Relaxed surfaces of Nb3S4 (P63/m)

Miller indices refer to the conventional cell with roughly a = 9.7 Å, c = 3.4 Å. A slab's termination, or an adsorbate's site, needn't be the most stable one. Unless it was free, the lattice is the bulk crystal's, which may come from another functional.

A (10-10) slab (6 Nb and 8 S atoms), relaxed in RPBE with the first 9 atoms held:
14
Lattice="3.4056 0 0 0 9.7309 0 0 0 21.72" pbc="T T F"
S 2.554 1.99 6.182
S 0.851 4.924 6.37
S 0.851 8.518 6.564
Nb 2.554 6.744 6.924
Nb 0.851 1.237 7.811
Nb 2.554 3.672 7.981
Nb 0.851 7.781 8.985
S 2.554 5.997 9.202
S 2.554 0 9.316
S 0.851 2.896 9.641
Nb 0.851 0.736 11.23
S 0.851 7.96 11.681
S 2.554 1.821 12.702
Nb 2.554 9.19 12.952

A (10-10) slab (6 Nb and 8 S atoms), relaxed in RPBE with the first 5 atoms held:
14
Lattice="3.4056 0 0 0 9.7309 0 0 0 21.72" pbc="T T F"
Nb 2.554 9.165 6.268
S 2.554 1.797 6.501
S 0.851 7.944 7.546
Nb 0.851 0.723 7.981
S 0.851 2.9 9.536
S 2.554 0.003 9.89
S 2.554 5.995 9.878
Nb 0.851 7.788 10.178
Nb 2.554 3.678 11.214
Nb 0.851 1.23 11.399
Nb 2.554 6.731 12.201
S 0.851 8.495 12.613
S 0.851 4.931 12.793
S 2.554 1.999 13.017

A (10-10) slab with H added as an adsorbate (1 H, 12 Nb and 16 S atoms), relaxed in RPBE with the first 18 atoms held:
29
Lattice="6.8112 0 0 0 9.7309 0 0 0 21.72" pbc="T T F"
S 2.554 1.99 6.182
S 5.96 1.99 6.182
S 0.851 4.924 6.37
S 4.257 4.924 6.37
S 0.851 8.518 6.564
S 4.257 8.518 6.564
Nb 2.554 6.744 6.924
Nb 5.96 6.744 6.924
Nb 0.851 1.237 7.811
Nb 4.257 1.237 7.811
Nb 2.554 3.672 7.981
Nb 5.96 3.672 7.981
Nb 0.851 7.781 8.985
Nb 4.257 7.781 8.985
S 2.554 5.997 9.202
S 5.96 5.997 9.202
S 2.554 0 9.316
S 5.96 0 9.316
S 0.851 2.903 9.639
S 4.257 2.902 9.64
Nb 0.851 0.704 11.164
Nb 4.257 0.748 11.222
S 0.851 7.922 11.614
S 4.257 8.023 11.764
S 2.542 1.796 12.666
S 5.972 1.796 12.666
Nb 2.413 9.16 12.996
Nb 6.101 9.16 12.996
H 0.851 9.281 14.257

A (10-10) slab with H added as an adsorbate (1 H, 12 Nb and 16 S atoms), relaxed in RPBE with the first 18 atoms held:
29
Lattice="6.8112 0 0 0 9.7309 0 0 0 21.72" pbc="T T F"
S 2.554 1.99 6.182
S 5.96 1.99 6.182
S 0.851 4.924 6.37
S 4.257 4.924 6.37
S 0.851 8.518 6.564
S 4.257 8.518 6.564
Nb 2.554 6.744 6.924
Nb 5.96 6.744 6.924
Nb 0.851 1.237 7.811
Nb 4.257 1.237 7.811
Nb 2.554 3.672 7.981
Nb 5.96 3.672 7.981
Nb 0.851 7.781 8.985
Nb 4.257 7.781 8.985
S 2.554 5.997 9.202
S 5.96 5.997 9.202
S 2.554 0 9.316
S 5.96 0 9.316
S 0.867 2.907 9.637
S 4.242 2.907 9.637
Nb 0.98 0.752 11.199
Nb 4.129 0.752 11.199
S 0.859 7.973 11.656
S 4.25 7.973 11.656
S 5.96 1.721 12.592
S 2.554 1.85 12.779
Nb 5.96 9.096 12.954
Nb 2.554 9.216 12.954
H 5.96 8.857 14.771

A (10-10) slab with OH added as an adsorbate (1 H, 12 Nb, 1 O and 16 S atoms), relaxed in RPBE with the first 18 atoms held:
30
Lattice="6.8112 0 0 0 9.7309 0 0 0 21.72" pbc="T T F"
S 2.554 1.99 6.182
S 5.96 1.99 6.182
S 0.851 4.924 6.37
S 4.257 4.924 6.37
S 0.851 8.518 6.564
S 4.257 8.518 6.564
Nb 2.554 6.744 6.924
Nb 5.96 6.744 6.924
Nb 0.851 1.237 7.811
Nb 4.257 1.237 7.811
Nb 2.554 3.672 7.981
Nb 5.96 3.672 7.981
Nb 0.851 7.781 8.985
Nb 4.257 7.781 8.985
S 2.554 5.997 9.202
S 5.96 5.997 9.202
S 2.554 0 9.316
S 5.96 0 9.316
S 0.851 2.91 9.638
S 4.257 2.902 9.642
Nb 0.851 0.723 11.132
Nb 4.257 0.756 11.209
S 0.852 7.925 11.574
S 4.258 8.039 11.851
S 2.54 1.808 12.659
S 5.974 1.808 12.66
Nb 2.337 9.175 12.999
Nb 6.178 9.176 12.999
O 0.852 9.335 14.595
H 0.852 0.391 15.163

A (10-10) slab with OH added as an adsorbate (1 H, 12 Nb, 1 O and 16 S atoms), relaxed in RPBE with the first 18 atoms held:
30
Lattice="6.8112 0 0 0 9.7309 0 0 0 21.72" pbc="T T F"
S 2.554 1.99 6.182
S 5.96 1.99 6.182
S 0.851 4.924 6.37
S 4.257 4.924 6.37
S 0.851 8.518 6.564
S 4.257 8.518 6.564
Nb 2.554 6.744 6.924
Nb 5.96 6.744 6.924
Nb 0.851 1.237 7.811
Nb 4.257 1.237 7.811
Nb 2.554 3.672 7.981
Nb 5.96 3.672 7.981
Nb 0.851 7.781 8.985
Nb 4.257 7.781 8.985
S 2.554 5.997 9.202
S 5.96 5.997 9.202
S 2.554 0 9.316
S 5.96 0 9.316
S 0.836 2.908 9.637
S 4.272 2.908 9.637
Nb 0.726 0.75 11.204
Nb 4.382 0.752 11.206
S 0.858 7.972 11.66
S 4.254 7.975 11.659
S 2.554 1.745 12.585
S 5.96 1.835 12.798
Nb 5.961 9.199 12.942
Nb 2.555 9.119 12.996
O 2.541 8.863 14.927
H 2.566 9.517 15.642

A (10-10) slab (12 Nb and 16 S atoms), relaxed in RPBE with the first 14 atoms held:
28
Lattice="3.4056 0 0 0 9.7309 0 0 0 30.1472" pbc="T T F"
S 2.554 1.95 6.225
S 0.851 4.901 6.427
S 0.851 8.466 6.619
Nb 2.554 6.701 7.024
Nb 0.851 1.199 7.854
Nb 2.554 3.649 8.007
Nb 0.851 7.764 9.056
S 2.554 5.967 9.342
S 2.554 9.705 9.334
S 0.851 2.9 9.683
Nb 0.851 0.688 11.171
S 0.851 7.963 11.644
S 2.554 1.768 12.607
Nb 2.554 9.043 13.08
S 2.554 6.842 14.553
S 0.851 0.005 14.933
S 0.851 3.732 15.047
Nb 2.554 1.947 15.268
Nb 0.851 6.126 16.198
Nb 2.554 8.472 16.445
Nb 0.851 2.917 17.404
S 2.554 1.135 17.636
S 2.554 4.865 17.744
S 0.851 7.748 18.097
Nb 0.851 5.568 19.667
S 0.851 3.065 20.118
S 2.554 6.657 21.136
Nb 2.554 4.295 21.384

A (10-10) slab (12 Nb and 16 S atoms), relaxed in RPBE with the first 14 atoms held:
28
Lattice="3.4056 0 0 0 9.7309 0 0 0 30.1472" pbc="T T F"
Nb 2.554 4.286 6.26
S 2.554 6.648 6.503
S 0.851 3.058 7.53
Nb 0.851 5.563 7.976
S 0.851 7.753 9.533
S 2.554 4.865 9.904
S 2.554 1.132 10.018
Nb 0.851 2.916 10.235
Nb 2.554 8.469 11.19
Nb 0.851 6.128 11.427
Nb 2.554 1.95 12.381
S 0.851 3.734 12.599
S 0.851 0 12.713
S 2.554 6.831 13.08
Nb 2.554 9.033 14.549
S 2.554 1.752 15.06
S 0.851 7.943 15.976
Nb 0.851 0.657 16.494
S 0.851 2.793 18.068
S 2.554 5.871 18.31
S 2.554 9.623 18.328
Nb 0.851 7.675 18.591
Nb 2.554 3.551 19.72
Nb 0.851 1.083 19.856
Nb 2.554 6.609 20.627
S 0.851 8.366 21.033
S 0.851 4.822 21.268
S 2.554 1.837 21.485

A (10-10) slab with H added as an adsorbate (1 H, 24 Nb and 32 S atoms), relaxed in RPBE with the first 28 atoms held:
57
Lattice="6.8112 0 0 0 9.7309 0 0 0 30.1472" pbc="T T F"
S 2.554 1.95 6.225
S 5.96 1.95 6.225
S 0.851 4.901 6.427
S 4.257 4.901 6.427
S 0.851 8.466 6.619
S 4.257 8.466 6.619
Nb 2.554 6.701 7.024
Nb 5.96 6.701 7.024
Nb 0.851 1.199 7.854
Nb 4.257 1.199 7.854
Nb 2.554 3.649 8.007
Nb 5.96 3.649 8.007
Nb 0.851 7.764 9.056
Nb 4.257 7.764 9.056
S 2.554 5.967 9.342
S 5.96 5.967 9.342
S 2.554 9.705 9.334
S 5.96 9.705 9.334
S 0.851 2.9 9.683
S 4.257 2.9 9.683
Nb 0.851 0.688 11.171
Nb 4.257 0.688 11.171
S 0.851 7.963 11.644
S 4.257 7.963 11.644
S 2.554 1.768 12.607
S 5.96 1.768 12.607
Nb 2.554 9.043 13.08
Nb 5.96 9.043 13.08
S 2.556 6.834 14.553
S 5.958 6.834 14.553
S 4.257 0.005 14.927
S 0.851 9.725 14.934
S 0.851 3.733 15.034
S 4.257 3.721 15.07
Nb 2.545 1.941 15.263
Nb 5.969 1.941 15.263
Nb 0.851 6.114 16.189
Nb 4.257 6.119 16.203
Nb 2.574 8.469 16.44
Nb 5.94 8.469 16.44
Nb 0.851 2.912 17.384
Nb 4.257 2.907 17.433
S 2.555 1.125 17.627
S 5.959 1.125 17.627
S 2.566 4.859 17.739
S 5.948 4.859 17.739
S 0.851 7.742 18.079
S 4.257 7.742 18.101
Nb 0.851 5.52 19.582
Nb 4.257 5.572 19.641
S 0.851 3.006 20.025
S 4.257 3.121 20.212
S 2.542 6.612 21.089
S 5.972 6.612 21.089
Nb 2.387 4.248 21.419
Nb 6.127 4.248 21.419
H 0.851 4.395 22.704

A (10-10) slab with H added as an adsorbate (1 H, 24 Nb and 32 S atoms), relaxed in RPBE with the first 28 atoms held:
57
Lattice="6.8112 0 0 0 9.7309 0 0 0 30.1472" pbc="T T F"
S 2.554 1.95 6.225
S 5.96 1.95 6.225
S 0.851 4.901 6.427
S 4.257 4.901 6.427
S 0.851 8.466 6.619
S 4.257 8.466 6.619
Nb 2.554 6.701 7.024
Nb 5.96 6.701 7.024
Nb 0.851 1.199 7.854
Nb 4.257 1.199 7.854
Nb 2.554 3.649 8.007
Nb 5.96 3.649 8.007
Nb 0.851 7.764 9.056
Nb 4.257 7.764 9.056
S 2.554 5.967 9.342
S 5.96 5.967 9.342
S 2.554 9.705 9.334
S 5.96 9.705 9.334
S 0.851 2.9 9.683
S 4.257 2.9 9.683
Nb 0.851 0.688 11.171
Nb 4.257 0.688 11.171
S 0.851 7.963 11.644
S 4.257 7.963 11.644
S 2.554 1.768 12.607
S 5.96 1.768 12.607
Nb 2.554 9.043 13.08
Nb 5.96 9.043 13.08
S 2.554 6.834 14.545
S 5.96 6.838 14.569
S 0.844 0.005 14.931
S 4.265 0.005 14.931
S 0.853 3.736 15.051
S 4.255 3.736 15.051
Nb 2.554 1.945 15.265
Nb 5.96 1.953 15.268
Nb 0.862 6.127 16.203
Nb 4.246 6.127 16.203
Nb 2.554 8.477 16.425
Nb 5.96 8.474 16.456
Nb 0.882 2.912 17.405
Nb 4.226 2.912 17.405
S 2.554 1.113 17.624
S 5.96 1.15 17.635
S 2.554 4.863 17.724
S 5.96 4.866 17.782
S 0.87 7.758 18.093
S 4.239 7.758 18.093
Nb 0.985 5.58 19.632
Nb 4.124 5.58 19.632
S 0.87 3.074 20.094
S 4.239 3.074 20.094
S 5.96 6.543 21.02
S 2.554 6.69 21.209
Nb 5.96 4.188 21.38
Nb 2.554 4.327 21.394
H 5.96 3.957 23.197

A (10-10) slab with Cl added as an adsorbate (1 Cl, 24 Nb and 32 S atoms), relaxed in RPBE with the first 28 atoms held:
57
Lattice="6.8112 0 0 0 9.7309 0 0 0 30.1472" pbc="T T F"
S 2.554 1.95 6.225
S 5.96 1.95 6.225
S 0.851 4.901 6.427
S 4.257 4.901 6.427
S 0.851 8.466 6.619
S 4.257 8.466 6.619
Nb 2.554 6.701 7.024
Nb 5.96 6.701 7.024
Nb 0.851 1.199 7.854
Nb 4.257 1.199 7.854
Nb 2.554 3.649 8.007
Nb 5.96 3.649 8.007
Nb 0.851 7.764 9.056
Nb 4.257 7.764 9.056
S 2.554 5.967 9.342
S 5.96 5.967 9.342
S 2.554 9.705 9.334
S 5.96 9.705 9.334
S 0.851 2.9 9.683
S 4.257 2.9 9.683
Nb 0.851 0.688 11.171
Nb 4.257 0.688 11.171
S 0.851 7.963 11.644
S 4.257 7.963 11.644
S 2.554 1.768 12.607
S 5.96 1.768 12.607
Nb 2.554 9.043 13.08
Nb 5.96 9.043 13.08
S 2.555 6.836 14.555
S 5.959 6.836 14.555
S 4.257 0.006 14.928
S 0.851 9.729 14.934
S 0.851 3.733 15.036
S 4.257 3.725 15.073
Nb 2.549 1.944 15.267
Nb 5.965 1.944 15.267
Nb 0.851 6.118 16.193
Nb 4.257 6.12 16.204
Nb 2.573 8.472 16.438
Nb 5.941 8.472 16.438
Nb 0.851 2.917 17.387
Nb 4.257 2.908 17.436
S 2.554 1.127 17.629
S 5.96 1.128 17.629
S 2.564 4.863 17.742
S 5.951 4.863 17.743
S 0.851 7.749 18.079
S 4.257 7.744 18.099
Nb 0.852 5.536 19.59
Nb 4.257 5.578 19.639
S 0.852 3.033 20.018
S 4.257 3.115 20.21
S 2.546 6.621 21.08
S 5.968 6.622 21.079
Nb 2.411 4.252 21.418
Nb 6.104 4.253 21.418
Cl 0.851 4.319 23.441

A (10-10) slab with Cl added as an adsorbate (1 Cl, 24 Nb and 32 S atoms), relaxed in RPBE with the first 28 atoms held:
57
Lattice="6.8112 0 0 0 9.7309 0 0 0 30.1472" pbc="T T F"
S 2.554 1.95 6.225
S 5.96 1.95 6.225
S 0.851 4.901 6.427
S 4.257 4.901 6.427
S 0.851 8.466 6.619
S 4.257 8.466 6.619
Nb 2.554 6.701 7.024
Nb 5.96 6.701 7.024
Nb 0.851 1.199 7.854
Nb 4.257 1.199 7.854
Nb 2.554 3.649 8.007
Nb 5.96 3.649 8.007
Nb 0.851 7.764 9.056
Nb 4.257 7.764 9.056
S 2.554 5.967 9.342
S 5.96 5.967 9.342
S 2.554 9.705 9.334
S 5.96 9.705 9.334
S 0.851 2.9 9.683
S 4.257 2.9 9.683
Nb 0.851 0.688 11.171
Nb 4.257 0.688 11.171
S 0.851 7.963 11.644
S 4.257 7.963 11.644
S 2.554 1.768 12.607
S 5.96 1.768 12.607
Nb 2.554 9.043 13.08
Nb 5.96 9.043 13.08
S 5.96 6.837 14.546
S 2.554 6.837 14.567
S 0.859 0.006 14.931
S 4.25 0.006 14.931
S 0.849 3.735 15.053
S 4.259 3.735 15.053
Nb 5.96 1.945 15.266
Nb 2.554 1.954 15.268
Nb 0.84 6.125 16.202
Nb 4.268 6.125 16.202
Nb 5.96 8.481 16.426
Nb 2.554 8.474 16.451
Nb 0.829 2.917 17.41
Nb 4.279 2.917 17.41
S 2.554 1.148 17.633
S 5.96 1.12 17.626
S 5.96 4.864 17.729
S 2.554 4.869 17.772
S 0.836 7.757 18.091
S 4.272 7.757 18.091
Nb 0.742 5.576 19.634
Nb 4.366 5.576 19.634
S 0.849 3.08 20.098
S 4.259 3.08 20.098
S 2.554 6.568 21.02
S 5.96 6.675 21.191
Nb 2.554 4.208 21.419
Nb 5.96 4.309 21.389
Cl 2.554 3.835 23.739

A (0001) slab (24 Nb and 32 S atoms), relaxed in r2SCAN:
56
Lattice="9.6473 0 0 -4.8236 8.3548 0 0 0 26.6284" pbc="T T F"
S -1.265 3.176 7.184
S 2.706 5.671 7.184
S -1.441 7.862 7.184
S 4.824 2.785 7.344
Nb 0.982 4.086 7.726
Nb -1.776 5.462 7.726
Nb 0.794 7.162 7.726
Nb 4.212 1.013 9.043
Nb 6.664 3.141 9.043
Nb 3.595 4.201 9.043
S 6.643 0.515 9.058
S 1.948 2.344 9.058
S 5.88 5.496 9.058
S 0 5.57 9.21
S 4.824 2.785 10.738
S -1.147 2.922 10.731
Nb 1.247 4.006 10.746
Nb -1.978 5.272 10.746
S 2.867 5.901 10.731
Nb 0.73 7.432 10.746
S -1.72 7.887 10.731
Nb 4.144 0.965 12.425
Nb 6.74 3.106 12.425
Nb 3.587 4.284 12.425
S 0 5.57 12.448
S 6.579 0.469 12.489
S 1.94 2.422 12.489
S 5.951 5.463 12.489
S -1.128 2.892 14.139
S 2.883 5.933 14.139
S -1.756 7.885 14.139
S 4.824 2.785 14.181
Nb 1.236 4.071 14.203
Nb -1.916 5.249 14.203
Nb 0.68 7.39 14.203
S 6.544 0.468 15.897
Nb 4.093 0.923 15.882
S 1.957 2.454 15.897
Nb 6.801 3.083 15.882
Nb 3.576 4.348 15.882
S 5.97 5.433 15.897
S 0 5.57 15.891
S 4.824 2.785 17.419
S -1.056 2.859 17.57
Nb 1.229 4.154 17.586
Nb -1.841 5.214 17.586
S 2.876 6.011 17.57
Nb 0.612 7.342 17.586
S -1.819 7.84 17.57
Nb 4.029 1.192 18.903
Nb 6.6 2.893 18.903
Nb 3.842 4.269 18.903
S 0 5.57 19.285
S 6.264 0.493 19.445
S 2.118 2.684 19.445
S 6.089 5.179 19.445

A (30-31) slab (30 Nb and 40 S atoms), relaxed in r2SCAN:
70
Lattice="9.6473 0 0 4.8236 13.1508 0 0 0 26.4441" pbc="T T F"
S 6.129 11.864 7.359
S 7.679 0.316 8.053
S 4.853 8.947 8.286
S 3.258 4.369 8.573
Nb 13.433 11.304 8.579
Nb 2.757 0.023 8.776
Nb 4.26 6.548 8.903
S 6.609 6.088 9.045
S 4.806 1.475 9.268
Nb 5.458 4.006 9.423
Nb 6.544 10.52 9.364
S 11.618 10.081 9.531
S 1.072 1.489 9.551
Nb 10.971 12.415 9.628
S 7.679 2.98 10.186
S 8.551 11.589 10.33
Nb 8.376 0.638 10.432
S 4.841 11.527 10.67
Nb 2.896 2.569 10.776
Nb 4.145 9.087 10.845
S 3.046 6.908 10.934
S 6.583 8.737 11.17
Nb 5.51 6.516 11.255
Nb 6.775 13.088 11.345
Nb 6.049 1.83 11.674
S 4.791 4.068 11.696
S 10.782 4.063 11.657
S 11.58 12.647 11.933
S 7.7 5.634 12.416
Nb 8.37 3.295 12.534
S 3.72 1.086 12.582
S 9.648 1.043 12.673
Nb 2.862 5.207 12.984
S 12.708 9.525 13.042
Nb 13.785 11.731 13.092
Nb 5.509 9.183 13.352
S 6.587 11.389 13.403
Nb 1.962 2.556 13.46
S 4.823 6.721 13.771
Nb 6.101 4.468 13.91
S 10.751 6.677 13.862
S 6.771 2.13 14.028
S 7.714 8.268 14.511
S 9.68 3.696 14.749
S 3.689 3.701 14.787
Nb 8.422 5.934 14.77
Nb 2.872 7.827 15.099
Nb 8.961 1.247 15.189
S 12.711 12.178 15.274
S 1.778 0.855 15.511
Nb 5.502 11.827 15.599
Nb 1.927 5.195 15.668
S 4.806 9.387 15.774
Nb 6.095 7.126 16.012
S 10.743 9.325 16.114
S 6.792 4.784 16.258
Nb 8.324 8.499 16.816
S 3.752 6.275 16.893
S 7.677 10.833 16.913
Nb 9.013 3.758 17.021
Nb 12.751 10.394 17.081
S 9.665 6.289 17.177
S 7.862 1.676 17.399
Nb 0.564 1.215 17.542
Nb 11.714 7.741 17.668
S 1.566 3.394 17.871
Nb 5.862 9.61 17.865
S 4.794 11.967 18.158
S 6.792 7.448 18.391
S 3.518 9.051 19.085

A (10-10) slab (12 Nb and 16 S atoms), relaxed in r2SCAN with the first 10 atoms held:
28
Lattice="3.3853 0 0 0 9.6473 0 0 0 30.0154" pbc="T T F"
Nb 0.846 0.682 12.404
S 0.846 7.883 12.853
S 2.539 1.764 13.822
Nb 2.539 8.965 14.271
S 2.539 6.773 15.745
S 0.846 0 16.122
S 0.846 3.713 16.229
Nb 2.539 1.945 16.457
Nb 0.846 6.086 17.39
Nb 2.539 8.385 17.639
S 2.539 1.849 7.424
S 0.846 4.81 7.649
S 0.846 8.338 7.856
Nb 2.539 6.591 8.262
Nb 0.846 1.116 9.035
Nb 2.539 3.545 9.186
Nb 0.846 7.622 10.274
S 2.539 5.839 10.566
S 2.539 9.572 10.555
S 0.846 2.798 10.828
Nb 0.846 2.881 18.566
S 2.539 1.116 18.806
S 2.539 4.821 18.916
S 0.846 7.688 19.289
Nb 0.846 5.522 20.834
S 0.846 3.028 21.253
S 2.539 6.601 22.292
Nb 2.539 4.251 22.52

A (10-11) slab (24 Nb and 32 S atoms), relaxed in r2SCAN:
56
Lattice="9.6473 0 0 4.8236 9.0146 0 0 0 26.807" pbc="T T F"
S 6.108 6.293 7.336
S 9.711 6.793 7.381
S 3.221 0.534 7.964
Nb 3.891 5.64 8.224
S 2.185 4.011 8.295
Nb 10.304 8.901 8.539
Nb 6.638 4.419 8.746
S 12.577 7.75 8.725
Nb 7.809 7.037 9.035
S 6.523 1.984 9.061
Nb 4.082 2.432 9.169
Nb 10.921 6.058 9.503
S 8.634 4.899 9.94
S 4.797 4.679 10.13
S 5.969 7.875 10.511
S 9.632 7.93 10.575
Nb 13.243 6.827 10.942
Nb 5.489 1.274 11.306
S 3.041 1.782 11.254
Nb 6.784 5.693 11.398
S 11.628 5.1 11.71
S 12.515 8.966 11.918
Nb 7.708 8.325 12.18
Nb 4.117 3.708 12.31
S 6.571 3.248 12.366
Nb 10.903 7.227 12.672
S 4.842 6.081 13.147
S 8.513 6.17 13.117
S 1.134 0.186 13.69
S 4.805 0.275 13.66
Nb 13.216 8.144 14.135
S 3.076 3.109 14.441
Nb 5.53 2.649 14.497
Nb 6.763 7.046 14.627
S 11.603 6.405 14.889
S 7.667 1.257 15.098
Nb 2.863 0.664 15.409
Nb 4.159 5.083 15.501
S 6.607 4.574 15.554
Nb 10.875 8.544 15.865
S 4.839 7.441 16.232
S 8.502 7.495 16.296
S 4.851 1.677 16.677
S 1.013 1.458 16.867
Nb 8.374 0.298 17.304
Nb 5.566 3.925 17.639
S 3.124 4.373 17.746
Nb 6.662 8.334 17.772
Nb 3.01 1.937 18.061
S 11.542 7.621 18.083
Nb 4.167 6.47 18.268
S 7.462 2.346 18.512
Nb 5.756 0.716 18.583
S 6.426 5.822 18.843
S 4.76 8.578 19.426
S 3.54 0.064 19.471

A (11-20) slab (18 Nb and 24 S atoms), relaxed in r2SCAN:
42
Lattice="3.3853 0 0 0 16.7096 0 0 0 29.2509" pbc="T T F"
S 0.846 10.807 7.317
S 0.846 7.534 8.12
Nb 2.539 9.304 8.36
S 0.846 3.26 8.482
Nb 2.539 12.28 8.786
S 0.846 14.015 9.201
Nb 0.846 5.437 9.478
Nb 2.539 3.308 10.25
S 2.539 0.52 10.334
S 2.539 10.488 10.463
Nb 0.846 12.247 11
S 2.539 5.629 11.195
Nb 0.846 15.788 11.42
S 2.539 13.897 12.141
S 0.846 2.837 12.161
Nb 2.539 0.924 12.788
S 0.846 11.213 13.379
Nb 2.539 4.346 13.476
S 0.846 16.209 13.854
Nb 0.846 13.581 14.123
S 0.846 5.965 14.244
S 2.539 2.39 15.007
Nb 2.539 11.483 15.128
S 2.539 8.856 15.397
Nb 0.846 4.009 15.775
S 2.539 13.851 15.872
Nb 0.846 7.43 16.463
S 2.539 5.518 17.09
S 0.846 11.167 17.11
Nb 2.539 9.277 17.83
S 0.846 2.726 18.056
Nb 2.539 12.818 18.251
S 0.846 14.577 18.788
S 0.846 7.835 18.917
Nb 0.846 5.047 19.001
Nb 2.539 2.918 19.773
S 2.539 11.049 20.05
Nb 0.846 12.784 20.465
S 2.539 5.095 20.769
Nb 0.846 15.76 20.891
S 2.539 0.821 21.131
S 2.539 14.258 21.934

A (11-20) slab (18 Nb and 24 S atoms), relaxed in r2SCAN with the first 20 atoms held:
42
Lattice="3.3853 0 0 0 16.7096 0 0 0 29.9049" pbc="T T F"
Nb 2.539 3.12 12.033
S 2.539 10.762 12.029
S 2.539 0.484 12.214
Nb 0.846 12.408 12.715
S 2.539 5.463 12.868
Nb 0.846 15.776 13.296
S 0.846 2.785 13.978
S 2.539 13.925 13.978
Nb 2.539 0.933 14.66
S 0.846 11.246 15.088
Nb 2.539 4.302 15.24
S 0.846 16.225 15.742
S 0.846 5.947 15.927
Nb 0.846 13.59 15.923
S 2.539 2.407 16.853
Nb 2.539 11.475 16.857
S 2.539 8.839 17.037
Nb 0.846 4.053 17.539
S 2.539 13.818 17.691
Nb 0.846 7.422 18.119
S 2.539 8.672 7.426
Nb 0.846 7.399 8.636
S 0.846 11.288 9.042
S 2.539 5.587 9.073
Nb 2.539 9.447 9.795
S 0.846 2.978 10.279
Nb 2.539 12.574 10.458
S 0.846 8.003 10.951
S 0.846 14.275 11.027
Nb 0.846 5.301 11.059
S 2.539 5.56 18.805
S 0.846 11.139 18.813
Nb 2.539 9.277 19.481
S 0.846 2.83 19.918
Nb 2.539 12.71 20.118
S 0.846 7.854 20.57
Nb 0.846 5.195 20.808
S 0.846 14.377 20.843
Nb 2.539 3.242 21.626
S 2.539 10.758 21.73
Nb 0.846 12.453 22.213
S 2.539 5.388 22.611

A (21-30) slab (24 Nb and 32 S atoms), relaxed in r2SCAN with the first 32 atoms held:
56
Lattice="3.3853 0 0 0 25.5243 0 0 0 30.1574" pbc="T T F"
S 2.539 5.47 11.663
S 2.539 13.779 12.131
S 0.846 22.792 12.069
S 0.846 2.63 12.247
S 2.539 19.141 12.309
S 0.846 10.939 12.715
Nb 2.539 8.992 13.035
Nb 0.846 20.627 13.294
Nb 0.846 4.773 13.509
S 2.539 25.422 13.706
S 0.846 7.395 13.83
Nb 2.539 2.52 14.026
Nb 2.539 12.19 14.242
Nb 0.846 23.825 14.5
S 2.539 21.878 14.82
S 0.846 13.676 15.227
S 2.539 4.663 15.289
S 0.846 19.038 15.405
S 2.539 10.025 15.467
S 0.846 1.823 15.873
Nb 2.539 25.4 16.193
Nb 0.846 11.511 16.452
Nb 0.846 21.182 16.667
S 2.539 16.306 16.863
S 0.846 23.804 16.988
Nb 2.539 18.928 17.184
Nb 2.539 3.074 17.399
Nb 0.846 14.71 17.658
S 2.539 12.762 17.978
S 0.846 4.56 18.384
S 2.539 21.072 18.447
S 0.846 9.922 18.562
S 2.539 17.958 7.403
S 2.539 14.607 8.434
Nb 0.846 16.474 8.351
S 0.846 11.804 9.16
S 0.846 20.234 9.498
Nb 2.539 18.274 9.875
Nb 0.846 13.952 10.322
S 2.539 8.894 10.529
S 0.846 16.631 10.736
Nb 2.539 11.606 10.925
Nb 2.539 21.24 11.133
Nb 0.846 7.345 11.461
S 2.539 0.879 18.67
S 0.846 18.233 19.04
Nb 2.539 16.286 19.344
Nb 0.846 2.453 19.443
Nb 0.846 12.052 19.893
S 0.846 14.689 20.148
Nb 2.539 9.979 20.317
Nb 2.539 19.528 20.616
S 0.846 21.028 21.639
S 2.539 11.895 21.699
S 2.539 17.31 21.836
Nb 0.846 18.884 22.627

A (21-31) slab (30 Nb and 40 S atoms), relaxed in r2SCAN with the first 29 atoms held:
70
Lattice="10.224 0 0 2.3098 11.5575 0 0 0 27.6134" pbc="T T F"
Nb 4.425 7.666 11.518
S 1.486 3.109 11.966
S 2.517 11.377 12.008
S 6.984 0.573 12.096
Nb 10.502 9.994 12.243
Nb 1.946 5.485 12.4
S 2.03 8.083 12.439
S 3.711 0.746 12.823
Nb 3.794 3.344 12.862
Nb 7.772 10.392 13.019
S 8.981 8.256 13.166
S 4.255 5.72 13.296
S 5.533 9.009 13.254
Nb 1.315 1.162 13.744
Nb 3.304 9.873 13.827
S 9.31 2.026 14.317
S 10.589 5.316 14.275
S 5.863 2.78 14.405
Nb 7.071 0.644 14.552
Nb 11.049 7.692 14.709
S 11.133 10.29 14.748
S 2.59 2.953 15.133
Nb 2.673 5.551 15.171
Nb 4.342 1.042 15.328
S 7.86 10.463 15.475
S 3.134 7.927 15.605
S 4.413 11.217 15.563
Nb 10.098 0.523 16.136
Nb 10.418 3.369 16.053
S 5.455 6.741 7.537
Nb 5.835 8.307 9.3
S 2.794 1.015 9.516
Nb 5.3 5.638 9.589
S 3.636 9.213 9.685
S 10.365 9.891 9.749
S 2.938 5.772 9.865
Nb 3.069 3.278 10.238
Nb 11.609 7.889 10.199
S 7.175 10.138 10.374
S 10.069 6.14 10.639
Nb 4.835 1.095 10.804
Nb 8.893 8.247 10.793
S 5.428 3.456 10.877
S 6.705 6.858 11.061
Nb 4.761 10.553 11.451
S 9.478 7.575 16.625
S 8.202 4.275 16.67
S 4.751 4.946 16.728
Nb 5.967 2.819 16.888
S 7.738 1.006 17.001
Nb 9.911 9.972 17.043
S 1.466 5.197 17.368
Nb 1.555 7.741 17.505
Nb 3.154 3.249 17.68
S 4.39 1.132 17.808
S 0.946 1.864 17.895
S 2.049 10.104 17.904
Nb 9.538 5.571 18.262
Nb 8.949 2.755 18.453
S 8.298 9.783 18.949
Nb 6.586 0.56 19.024
Nb 4.735 4.838 19.125
S 3.679 7.009 19.257
S 6.556 3.122 19.451
Nb 10.603 9.869 19.601
Nb 2.002 5.348 19.655
S 10.561 7.35 19.838
S 9.982 4.164 20.147
S 3.221 3.318 20.179
S 8.581 0.6 20.334
